Relaxed surfaces of NbGaGe (Fdd2)

Miller indices refer to the conventional cell with roughly a = 5.1 Å, b = 9.0 Å, c = 8.7 Å. A slab's termination, or an adsorbate's site, needn't be the most stable one. Unless it was free, the lattice is the bulk crystal's, which may come from another functional.

A (010) slab (4 Ga, 4 Ge and 4 Nb atoms), relaxed in RPBE:
12
Lattice="5.0697 0 0 -2.4438 4.4418 0 0 0 21.5441" pbc="T T F"
Ge -0.136 1.365 7.322
Ga 2.787 3.005 7.279
Nb 0.172 4.296 7.57
Nb 1.273 2.331 9.454
Ga 3.83 0.84 9.726
Ge -1.257 3.701 9.683
Ga 1.295 0.84 11.819
Ge 1.278 3.701 11.861
Nb -1.262 2.331 12.09
Nb -2.363 4.296 13.974
Ge 2.399 1.365 14.222
Ga 0.253 3.005 14.265

A (010) slab with H added as an adsorbate (4 Ga, 4 Ge, 1 H and 4 Nb atoms), relaxed in RPBE with the first 6 atoms held:
13
Lattice="5.0697 0 0 -2.4438 4.4418 0 0 0 21.5441" pbc="T T F"
Ga 2.787 3.005 6.029
Ge -0.136 1.365 6.072
Nb 0.172 4.296 6.32
Nb 1.273 2.331 8.204
Ge -1.257 3.701 8.433
Ga 3.83 0.84 8.476
Ga 1.221 0.839 10.587
Ge 1.254 3.69 10.624
Nb 3.779 2.339 10.785
Nb 2.683 4.247 12.797
Ge 2.531 1.214 12.884
Ga 0.178 2.888 13.075
H -1.348 3.411 14.151

A (010) slab with H added as an adsorbate (4 Ga, 4 Ge, 1 H and 4 Nb atoms), relaxed in RPBE with the first 6 atoms held:
13
Lattice="5.0697 0 0 -2.4438 4.4418 0 0 0 21.5441" pbc="T T F"
Ga 2.787 3.005 6.029
Ge -0.136 1.365 6.072
Nb 0.172 4.296 6.32
Nb 1.273 2.331 8.204
Ge -1.257 3.701 8.433
Ga 3.83 0.84 8.476
Ga 1.307 0.831 10.559
Ge 1.314 3.701 10.62
Nb -1.224 2.301 10.819
Nb -0.018 0.08 12.82
Ge 2.38 1.4 12.928
Ga 0.225 3.074 13.021
H 4.746 0.098 14.608
